Relaxed surfaces of ZrV26 (Im-3m)

Miller indices refer to the conventional cell with roughly a = 9.0 Å. A slab's termination, or an adsorbate's site, needn't be the most stable one. Unless it was free, the lattice is the bulk crystal's, which may come from another functional.

A (110) slab (52 V and 2 Zr atoms, net moment 0.3 μB), relaxed in r2SCAN with the first 18 atoms held:
54
Lattice="7.847 0 0 -2.5595 7.4178 0 0 0 25.8776" pbc="T T F"
V 1.659 2.328 11.812
V 4.359 2.402 11.801
V 0.849 4.905 11.801
V 3.505 4.918 11.779
V 6.935 2.393 11.864
V 6.082 4.854 11.887
V 0 7.336 11.864
V 2.605 7.333 11.887
V 5.242 7.354 11.85
V 3.46 1.039 13.998
V 6.031 1.116 14.03
V -0.146 3.61 13.998
Zr 2.559 3.591 14.03
V -0.912 6.065 14.03
V 4.359 6.116 13.991
V 0.759 1.065 14.068
V 5.265 3.572 14.061
V 1.659 6.142 14.061
Zr 0 0 7.266
V 5.15 0.008 7.666
V 1.785 2.504 7.656
V 4.36 2.492 7.721
V -1.672 4.871 7.666
V 0.934 4.935 7.721
V 6.961 2.532 7.756
V 3.502 4.912 7.761
V 0.123 7.406 7.756
V 0.872 1.224 9.701
V 6.106 1.197 9.748
V 5.246 3.682 9.734
V -0.86 6.162 9.748
V 1.769 6.16 9.734
V 3.485 1.22 9.763
V 0.016 3.692 9.763
V 2.622 3.678 9.755
V 4.381 6.146 9.766
V 1.602 2.248 16.249
V 4.268 2.28 16.247
V 6.869 2.305 16.166
V 0.763 4.778 16.247
V 6.018 4.781 16.181
V -0.062 7.245 16.166
V 2.556 7.249 16.181
V 5.167 7.248 16.199
V 3.447 4.836 16.253
V 0.736 1.033 18.193
V 5.995 1.067 18.175
V 2.527 3.545 18.188
V 5.134 3.498 18.207
V -0.947 6.016 18.175
V 1.632 5.994 18.207
V 3.366 1.024 18.294
V -0.13 3.516 18.294
V 4.273 5.995 18.294

A (100) slab (78 V and 3 Zr atoms, net moment 2.1 μB), relaxed in r2SCAN with the first 27 atoms held:
81
Lattice="9.1094 0 0 0.1452 9.1083 0 0 0 27.2338" pbc="T T F"
V 4.767 1.696 12.128
V 1.772 4.739 12.128
V 4.768 4.693 12.054
V 7.836 4.721 12.115
V 4.845 7.759 12.115
V 1.775 1.747 12.178
V 7.704 1.723 12.155
V 1.845 7.675 12.155
V 7.845 7.721 12.2
V 3.219 0.172 13.624
V 6.264 0.191 13.638
V 0.223 3.216 13.624
V 3.215 3.164 13.574
V 6.396 3.188 13.598
V 0.29 6.26 13.638
V 3.29 6.344 13.598
V 6.4 6.299 13.553
V 0.222 0.219 13.699
V 4.768 1.668 15.126
V 1.744 4.741 15.126
V 7.919 7.793 15.135
V 1.772 1.744 15.171
V 7.836 1.73 15.153
Zr 4.845 4.768 15.153
V 7.946 4.796 15.18
V 1.854 7.807 15.153
V 4.922 7.869 15.18
V 9.241 9.095 7.605
V 6.144 0.084 7.706
V 3.196 0.153 7.736
V 3.19 3.14 7.708
V 6.158 3.087 7.692
V 0.204 3.193 7.736
V 0.182 6.142 7.706
V 3.185 6.108 7.692
V 6.323 6.223 7.735
V 1.718 1.69 9.04
V 7.671 1.701 9.022
V 1.823 7.643 9.022
V 7.763 7.64 9.049
V 4.701 1.646 9.099
V 1.721 4.674 9.099
V 4.755 4.679 9.096
V 7.758 4.656 9.085
V 4.779 7.683 9.085
Zr 0.14 0.138 10.595
V 6.157 0.112 10.588
V 3.229 0.15 10.603
V 0.202 3.226 10.603
V 3.224 3.173 10.586
V 6.256 3.181 10.58
V 0.21 6.154 10.588
V 3.28 6.205 10.58
V 6.308 6.209 10.594
V 0.23 0.227 16.701
V 3.276 0.234 16.68
V 6.339 0.256 16.673
V 3.269 3.217 16.747
V 6.411 3.211 16.729
V 0.286 3.272 16.68
V 0.357 6.334 16.673
V 3.312 6.359 16.729
V 6.473 6.371 16.724
V 1.779 1.751 18.175
V 4.84 1.779 18.159
V 7.881 1.811 18.173
V 1.856 4.811 18.159
V 4.91 4.832 18.22
V 7.91 4.81 18.171
V 4.935 7.832 18.171
V 7.963 7.837 18.157
V 1.936 7.851 18.173
V 3.386 0.28 19.547
V 6.317 0.295 19.517
V 0.334 3.381 19.547
V 0.396 6.311 19.517
V 3.345 3.292 19.555
V 6.36 3.277 19.558
V 3.378 6.307 19.558
V 6.539 6.436 19.576
Zr 0.262 0.258 19.903

A (310) slab (104 V and 4 Zr atoms), relaxed in r2SCAN:
108
Lattice="9.1094 0 0 4.4095 14.3335 0 0 0 25.7429" pbc="T T F"
V 5.896 13.846 7.747
V 11.82 13.932 7.713
V 2.853 4.119 7.796
V 8.983 4.074 7.789
V 5.89 4.171 7.751
V 4.333 8.694 7.784
V 7.376 8.884 7.795
V 10.393 9.018 7.76
V 8.817 13.757 7.784
Zr 4.31 11.62 8.233
V 8.973 6.873 8.522
V 1.397 2.083 8.622
V 4.45 2.109 8.594
V 7.441 2.149 8.639
V 2.843 6.867 8.619
V 7.432 11.654 8.594
V 10.349 11.694 8.595
V 5.924 6.903 8.668
V 7.301 4.908 9.465
V 10.508 4.887 9.501
V 2.899 0.156 9.568
V 5.913 0.151 9.559
V 8.939 0.161 9.559
V 4.368 4.895 9.551
V 11.889 9.647 9.554
V 5.819 9.677 9.567
V 8.847 9.71 9.566
V 8.894 2.983 10.437
V 5.757 12.575 10.431
V 11.83 12.58 10.434
V 2.846 3.015 10.478
V 5.85 3.02 10.458
V 4.288 7.784 10.511
V 7.263 7.881 10.454
V 10.425 7.873 10.455
V 8.795 12.585 10.472
V 1.287 1.105 11.44
V 4.348 1.135 11.398
V 2.813 5.895 11.444
Zr 8.845 5.901 11.445
V 10.311 10.685 11.432
V 7.364 1.129 11.454
V 5.753 5.927 11.491
V 4.218 10.69 11.455
V 7.266 10.69 11.456
V 4.169 13.522 12.35
V 7.119 13.524 12.319
V 10.327 13.515 12.311
V 1.273 3.928 12.449
V 7.253 3.926 12.415
V 4.274 4.002 12.394
V 2.712 8.778 12.413
V 5.718 8.77 12.412
V 8.738 8.816 12.423
V 2.702 2.132 13.293
V 5.832 2.133 13.327
V 8.81 2.058 13.348
V 5.673 11.616 13.329
V 8.757 11.578 13.319
V 11.776 11.624 13.33
V 4.216 6.872 13.392
V 7.167 6.878 13.431
V 10.375 6.87 13.423
V 7.331 0.133 14.251
V 1.162 0.164 14.298
Zr 4.239 0.158 14.298
V 5.72 4.931 14.287
V 8.736 4.925 14.344
V 2.688 4.956 14.302
V 4.167 9.704 14.287
V 7.183 9.708 14.31
V 10.229 9.704 14.286
V 4.097 12.609 15.231
V 1.129 3.045 15.264
V 7.234 3.04 15.285
V 4.189 3.077 15.304
V 2.627 7.818 15.311
V 5.665 7.814 15.308
V 8.699 7.809 15.27
V 7.069 12.52 15.288
V 10.231 12.512 15.288
V 2.576 1.174 16.242
V 8.715 1.166 16.191
V 4.145 5.9 16.183
V 7.171 5.91 16.183
V 10.185 5.904 16.174
V 5.606 10.747 16.188
V 8.647 10.684 16.176
V 11.676 10.717 16.175
V 5.782 1.152 16.278
V 5.641 3.912 17.102
V 2.577 3.977 17.119
V 8.633 3.952 17.148
V 7.144 8.699 17.148
V 10.061 8.74 17.149
V 5.541 13.527 17.123
V 11.569 13.491 17.074
V 8.522 13.52 17.221
Zr 4.074 8.773 17.509
V 1.121 1.943 17.945
V 10.118 11.511 17.947
V 7.193 1.89 17.991
V 4.102 1.986 17.954
V 2.488 6.547 17.996
V 5.674 6.462 18.029
V 8.677 6.639 17.958
V 7.103 11.374 17.983
V 4.052 11.701 17.957

A (211) slab (78 V and 3 Zr atoms), relaxed in r2SCAN:
81
Lattice="7.847 0 0 0 12.7796 0 0 0 25.167" pbc="T T F"
V 1.572 0 7.737
V 4.171 0 7.75
V 6.847 0 7.748
V 1.507 3.919 7.683
V 4.295 4.089 7.653
V 4.295 8.691 7.653
V 1.507 8.86 7.683
V 6.773 4.17 7.878
V 6.773 8.609 7.878
Zr 2.56 6.39 8.426
V 5.258 6.39 8.834
V 7.747 6.39 8.815
V 2.55 2.081 8.925
V 5.153 2.141 8.941
V 7.802 2.102 8.914
V 5.153 10.638 8.941
V 2.55 10.699 8.925
V 7.802 10.678 8.914
V 6.049 0 9.978
V 3.414 4.235 10.033
V 3.414 8.545 10.033
V 0.779 0 10.108
V 3.374 0 10.061
V 0.79 4.288 10.098
V 6.037 4.271 10.132
V 0.79 8.492 10.098
V 6.037 8.508 10.132
V 4.22 2.236 11.332
V 6.91 2.173 11.348
V 1.652 6.39 11.308
V 4.248 6.39 11.333
V 6.897 6.39 11.339
V 4.22 10.543 11.332
V 6.91 10.607 11.348
V 1.654 2.16 11.356
V 1.654 10.619 11.356
V 2.506 4.305 12.548
V 2.506 8.475 12.548
V 2.409 0 12.576
Zr 5.12 0 12.583
V 7.831 0 12.59
V 5.12 4.313 12.583
V 7.734 4.304 12.618
V 5.12 8.467 12.583
V 7.734 8.475 12.618
V 0.739 2.16 13.81
V 3.33 2.173 13.818
V 6.02 2.236 13.834
V 3.344 6.39 13.827
V 5.993 6.39 13.833
V 6.02 10.543 13.834
V 0.739 10.619 13.81
V 3.33 10.607 13.818
V 0.741 6.39 13.858
V 4.203 4.271 15.034
V 4.203 8.509 15.034
V 1.614 0 15.057
V 6.866 0 15.105
V 6.826 4.235 15.133
V 1.603 4.288 15.068
V 1.603 8.491 15.068
V 6.826 8.545 15.133
V 4.191 0 15.189
V 5.087 2.141 16.225
V 7.69 2.081 16.241
V 5.087 10.638 16.225
V 7.69 10.699 16.241
V 2.438 2.102 16.252
V 4.982 6.39 16.331
V 2.438 10.678 16.252
V 2.493 6.39 16.351
Zr 7.68 6.39 16.74
V 3.466 4.17 17.288
V 3.466 8.609 17.288
V 0.82 0 17.428
V 3.392 0 17.419
V 6.068 0 17.417
V 0.885 3.92 17.483
V 5.945 4.09 17.514
V 5.945 8.69 17.514
V 0.885 8.86 17.483
